Relaxed point defects in Mg5Ta3N8 (R-3m)

Each is one defect in a periodic cell, named by the atoms that it adds and removes. Nearby atoms may have rearranged, and its site needn't be the most stable one. Unless it was free, the lattice is the bulk crystal's, which may come from another functional.

One Mg vacancy (Mg29N48Ta18), relaxed in r2SCAN:
95
Lattice="3.0761 -8.8799 5.0552 -6.1522 -7.1039 -5.0552 6.1522 -7.1039 -5.0552" pbc="T T T"
Mg 0.012 -15.994 -7.562
Mg 1.534 -13.312 -7.56
N -0.005 -14.203 -6.256
N -1.498 -11.504 -6.255
N -3.08 -8.872 -6.253
N 1.59 -16.867 -6.249
N 3.074 -14.254 -6.225
N 1.481 -11.496 -6.24
N -0.002 -8.914 -6.25
N 3.081 -8.882 -6.246
Ta 3.062 -17.714 -5.139
Ta -0.048 -12.404 -5.079
Ta 1.538 -9.768 -5.055
Ta 4.632 -9.813 -5.067
Ta 1.532 -20.407 -5.038
Ta 1.559 -15.008 -4.957
Ta 4.588 -15.032 -4.972
Mg 3.076 -12.435 -5.031
Ta -1.556 -9.723 -5.043
Ta 3.124 -7.132 -5.031
Mg 6.149 -7.104 -5.048
N 3.075 -21.251 -3.872
N 1.579 -18.691 -3.887
N 4.574 -18.691 -3.88
N 3.075 -16.028 -3.918
N 0.008 -15.913 -3.856
N -1.493 -13.337 -3.878
N 1.425 -13.324 -3.934
N 4.73 -13.33 -3.939
N -0.005 -10.654 -3.864
N 6.156 -10.664 -3.858
N -3.077 -10.597 -3.879
N 3.078 -10.622 -3.861
N -4.578 -8.029 -3.851
N -1.588 -8.035 -3.86
N 1.595 -8.04 -3.87
N 4.574 -8.031 -3.855
Mg 1.542 -6.224 -2.55
Mg 3.07 -19.508 -2.538
Mg -1.53 -16.862 -2.517
Mg 1.569 -16.815 -2.522
Mg 4.582 -16.822 -2.523
Mg 0.013 -14.2 -2.527
Mg 6.139 -14.216 -2.529
Mg -1.531 -11.55 -2.538
Mg 1.57 -11.594 -2.533
Mg 4.584 -11.601 -2.534
Mg -3.081 -8.87 -2.511
Mg -0.013 -8.89 -2.513
Mg 3.082 -8.908 -2.518
Mg -1.538 -6.216 -2.528
Mg 4.614 -6.216 -2.528
N -1.493 -15.079 -1.178
N 7.645 -15.079 -1.177
N -3.076 -12.451 -1.211
N 0.007 -12.497 -1.196
N 6.144 -12.503 -1.199
N -1.593 -9.757 -1.191
N 1.578 -9.724 -1.175
N 4.573 -9.725 -1.168
N 3.077 -7.165 -1.183
N 0.007 -7.104 -1.21
N -1.488 -4.397 -1.195
N 1.502 -4.403 -1.204
N 0.001 -1.835 -1.176
N 1.422 -15.085 -1.116
N 4.727 -15.091 -1.122
N 3.077 -12.387 -1.137
Ta 1.564 -13.384 -0.083
Ta 4.593 -13.407 -0.098
Ta -0.052 -15.964 0.01
Mg 3.076 -15.981 -0.024
Ta -1.54 -13.283 0.03
Mg 0 -10.656 0
Mg 6.152 -10.656 0
Ta 1.54 -8.029 -0.03
Ta 4.62 -8.009 -0.018
Ta 0.052 -5.348 -0.01
Mg 3.079 -5.328 -0.007
Ta 1.538 -2.664 0
Ta 3.09 -10.702 0.084
N -0.007 -14.208 1.21
N 3.078 -14.162 1.169
N 6.157 -14.213 1.201
N 1.593 -11.555 1.191
N 4.562 -11.548 1.194
N 3.076 -8.861 1.211
N -0.007 -8.815 1.196
N 1.493 -6.233 1.178
Mg 0.013 -12.421 2.513
Mg 3.081 -12.442 2.511
Mg 6.14 -12.421 2.507
Mg 1.531 -9.762 2.538
Mg 3.076 -7.104 2.528
Mg 1.53 -4.45 2.517

One N vacancy (Mg30N47Ta18), relaxed in r2SCAN:
95
Lattice="3.0761 -8.8799 5.0552 -6.1522 -7.1039 -5.0552 6.1522 -7.1039 -5.0552" pbc="T T T"
Mg 0.007 -15.983 -7.589
Mg 1.539 -13.324 -7.594
Mg 0.005 -10.669 -7.574
N 0.003 -14.215 -6.262
N 1.489 -11.536 -6.257
N -3.064 -8.877 -6.277
N 3.083 -8.894 -6.289
N 1.612 -16.858 -6.236
N 3.099 -14.276 -6.237
N -1.487 -11.517 -6.249
N 0.006 -8.931 -6.248
Ta -1.527 -15.093 -5.055
Ta 1.543 -15.089 -5.051
Mg -3.062 -12.438 -5.061
Ta 0.04 -12.403 -5.077
Mg 3.075 -12.402 -5.06
Ta -4.612 -9.759 -5.054
Ta -1.534 -9.784 -5.063
Ta 1.557 -9.713 -5.057
Ta 4.615 -9.749 -5.055
Ta 2.961 -17.839 -4.974
Ta 4.624 -14.96 -4.97
Ta -3.092 -7.149 -5.039
N 3.064 -21.261 -3.869
N 4.549 -18.665 -3.897
N 3.097 -15.996 -3.88
N 0.009 -15.929 -3.87
N -1.49 -13.365 -3.879
N 1.5 -13.352 -3.87
N -3.068 -10.601 -3.864
N 3.074 -10.591 -3.875
N -1.59 -8.023 -3.861
N 4.566 -8.016 -3.873
N 1.572 -18.653 -3.836
N 4.636 -13.347 -3.837
N -0.005 -10.661 -3.846
N 6.145 -10.652 -3.831
N -4.568 -8.008 -3.838
N 1.568 -8.022 -3.849
Mg -1.544 -11.61 -2.57
Mg 0.035 -8.851 -2.564
Mg 4.615 -16.869 -2.547
Mg 1.53 -16.849 -2.498
Mg -0.001 -14.211 -2.534
Mg 3.058 -14.201 -2.501
Mg 6.164 -14.198 -2.525
Mg -4.604 -11.543 -2.522
Mg 1.528 -11.534 -2.526
Mg 4.613 -11.529 -2.525
Mg -3.072 -8.886 -2.515
Mg 3.083 -8.88 -2.527
Mg -1.535 -6.222 -2.522
Mg 1.539 -6.219 -2.542
Mg 4.612 -6.22 -2.525
Mg 3.066 -3.555 -2.524
N -1.492 -15.07 -1.186
N 1.502 -15.056 -1.198
N 4.663 -15.071 -1.195
N 7.662 -15.072 -1.234
N -0.013 -12.487 -1.19
N 6.153 -12.492 -1.182
N -3.059 -12.416 -1.212
N 3.07 -12.424 -1.211
N 1.568 -9.733 -1.191
N 4.564 -9.738 -1.183
N 3.073 -7.159 -1.192
N -0.008 -7.12 -1.204
N -1.476 -4.413 -1.179
N 1.504 -4.426 -1.219
N 0.012 -1.829 -1.189
Mg 3.074 -15.983 -0.003
Ta 6.147 -15.969 -0.006
Ta 1.525 -13.361 -0.003
Ta 7.668 -13.399 -0.013
Ta -1.541 -13.339 -0.024
Ta 4.614 -13.321 0
Mg -0.01 -10.657 0.002
Ta 3.064 -10.678 0.008
Mg 6.129 -10.658 -0.004
Ta 1.548 -7.994 -0.026
Ta 0.065 -5.264 -0.024
Mg 0.001 -0.006 -0.002
N -0.004 -14.198 1.211
N 3.066 -14.157 1.186
N 6.138 -14.201 1.225
N 1.587 -11.562 1.178
N 4.561 -11.567 1.186
N 3.075 -8.88 1.197
N -0.02 -8.821 1.16
N 1.487 -6.235 1.18
Mg 0.003 -12.433 2.524
Mg 3.071 -12.428 2.519
Mg 1.536 -9.763 2.526
Mg 4.611 -9.77 2.525
Mg 3.067 -7.111 2.515
